Relaxed crystal structures

Pb3Bi2Te2Se4 (R-3m), relaxed in r2SCAN+rVV10:
{"group": "R-3m", "cell": {"a": 4.324, "c": 62.775}, "sites": [["Pb", "3a", 0, 0, 0], ["Pb", "6c", 0, 0, 0.2765], ["Bi", "6c", 0, 0, 0.4479], ["Te", "6c", 0, 0, 0.1911], ["Se", "6c", 0, 0, 0.085], ["Se", "6c", 0, 0, 0.3617]]}

W3TeSe2S3 (Cmc21), relaxed in r2SCAN+rVV10:
{"group": "Cmc2_1", "cell": {"a": 9.777, "b": 5.65, "c": 13.381}, "sites": [["W", "4a", 0, 0.3078, 0.25], ["W", "8b", 0.3316, 0.3129, 0.251], ["Te", "4a", 0, 0.6429, 0.3959], ["S", "8b", 0.3337, 0.645, 0.3635], ["S", "4a", 0, 0.6458, 0.1411], ["Se", "8b", 0.3324, 0.6435, 0.1228]]}

ThTeSe2 (P21/m), relaxed in r2SCAN+rVV10:
{"group": "P2_1/m", "cell": {"a": 5.707, "b": 4.301, "c": 10.153, "beta": 98.87}, "sites": [["Th", "2e", 0.2952, 0.25, 0.6526], ["Se", "2e", 0.7689, 0.25, 0.5535], ["Se", "2e", 0.4299, 0.25, 0.1931], ["Te", "2e", 0.8596, 0.25, 0.1405]]}

Y2TeSeS (R3m), relaxed in r2SCAN+rVV10:
{"group": "R3m", "cell": {"a": 4.124, "c": 29.301}, "sites": [["S", "3a", 0, 0, 0], ["Y", "3a", 0, 0, 0.3917], ["Y", "3a", 0, 0, 0.6071], ["Te", "3a", 0, 0, 0.7838], ["Se", "3a", 0, 0, 0.2273]]}

Hf3TeSe2S3 (Cm), relaxed in r2SCAN+rVV10:
{"group": "Cm", "cell": {"a": 6.45, "b": 11.175, "c": 6.352, "beta": 92.05}, "sites": [["Hf", "2a", 0.99, 0, 0.5], ["Hf", "4b", 0.0068, 0.331, 0.5011], ["Te", "2a", 0.3422, 0, 0.7927], ["S", "4b", 0.3432, 0.3323, 0.7208], ["S", "2a", 0.6546, 0, 0.2829], ["Se", "4b", 0.6615, 0.3356, 0.2531]]}

Hf3TeSe2S3 (Cm), relaxed in r2SCAN+rVV10:
{"group": "Cm", "cell": {"a": 6.453, "b": 11.175, "c": 6.939, "beta": 111.13}, "sites": [["Hf", "2a", 0.01, 0, 0.5], ["Hf", "4b", 0.993, 0.3309, 0.4995], ["Te", "2a", 0.7803, 0, 0.7873], ["S", "4b", 0.7476, 0.3322, 0.7149], ["S", "2a", 0.2567, 0, 0.2869], ["Se", "4b", 0.2346, 0.336, 0.2567]]}

Hf3TeSe2S3 (Cmc21), relaxed in r2SCAN+rVV10:
{"group": "Cmc2_1", "cell": {"a": 11.176, "b": 6.452, "c": 12.833}, "sites": [["Hf", "4a", 0, 0.8459, 0.25], ["Hf", "8b", 0.3309, 0.8628, 0.2491], ["Te", "4a", 0, 0.1883, 0.3941], ["S", "8b", 0.3321, 0.1914, 0.358], ["S", "4a", 0, 0.5169, 0.1417], ["Se", "8b", 0.3361, 0.5269, 0.1269]]}

Hf3TeSe2S3 (Cc), relaxed in r2SCAN+rVV10:
{"group": "Cc", "cell": {"a": 11.185, "b": 6.447, "c": 13.252, "beta": 104.65}, "sites": [["Hf", "4a", 0, 0.0582, 0.25], ["Hf", "4a", 0.3308, 0.0751, 0.25], ["Hf", "4a", 0.6693, 0.0751, 0.2508], ["Te", "4a", 0.0432, 0.4, 0.3951], ["S", "4a", 0.3646, 0.4043, 0.3589], ["S", "4a", 0.7006, 0.404, 0.3589], ["S", "4a", 0.9675, 0.7299, 0.1427], ["Se", "4a", 0.3001, 0.7394, 0.1276], ["Se", "4a", 0.6268, 0.7384, 0.1275]]}

Re2TeSe3 (P-1), relaxed in r2SCAN+rVV10:
{"group": "P-1", "cell": {"a": 7.088, "b": 6.851, "c": 6.789, "alpha": 121.26, "beta": 87.93, "gamma": 106.89}, "sites": [["Re", "2i", 0.4918, 0.0627, 0.2478], ["Re", "2i", 0.5028, 0.5132, 0.3037], ["Te", "2i", 0.1889, 0.2336, 0.3609], ["Se", "2i", 0.2908, 0.7732, 0.3835], ["Se", "2i", 0.7443, 0.2799, 0.1167], ["Se", "2i", 0.6842, 0.7541, 0.1172]]}

W3TeSe2S3 (Cm), relaxed in r2SCAN+rVV10:
{"group": "Cm", "cell": {"a": 5.654, "b": 9.781, "c": 6.897, "beta": 103.47}, "sites": [["W", "2a", 0.997, 0, 0.5], ["W", "4b", 0.0033, 0.3318, 0.5008], ["Te", "2a", 0.4154, 0, 0.7901], ["S", "4b", 0.3988, 0.3334, 0.7254], ["S", "2a", 0.2716, 0, 0.2822], ["Se", "4b", 0.2625, 0.3324, 0.2455]]}

W3TeSe2S3 (P21), relaxed in r2SCAN+rVV10:
{"group": "P2_1", "cell": {"a": 5.657, "b": 13.303, "c": 5.659, "beta": 120.02}, "sites": [["W", "2a", 0.3191, 0.25, 0.9871], ["W", "2a", 0.6577, 0.2506, 0.6379], ["W", "2a", 0.0067, 0.2509, 0.3258], ["Te", "2a", 0.6604, 0.3929, 0.9828], ["Se", "2a", 0.6627, 0.1285, 0.9837], ["S", "2a", -0.0051, 0.3642, 0.651], ["Se", "2a", -0.007, 0.1217, 0.6485], ["S", "2a", 0.3281, 0.3671, 0.3165], ["S", "2a", 0.3275, 0.1342, 0.3181]]}
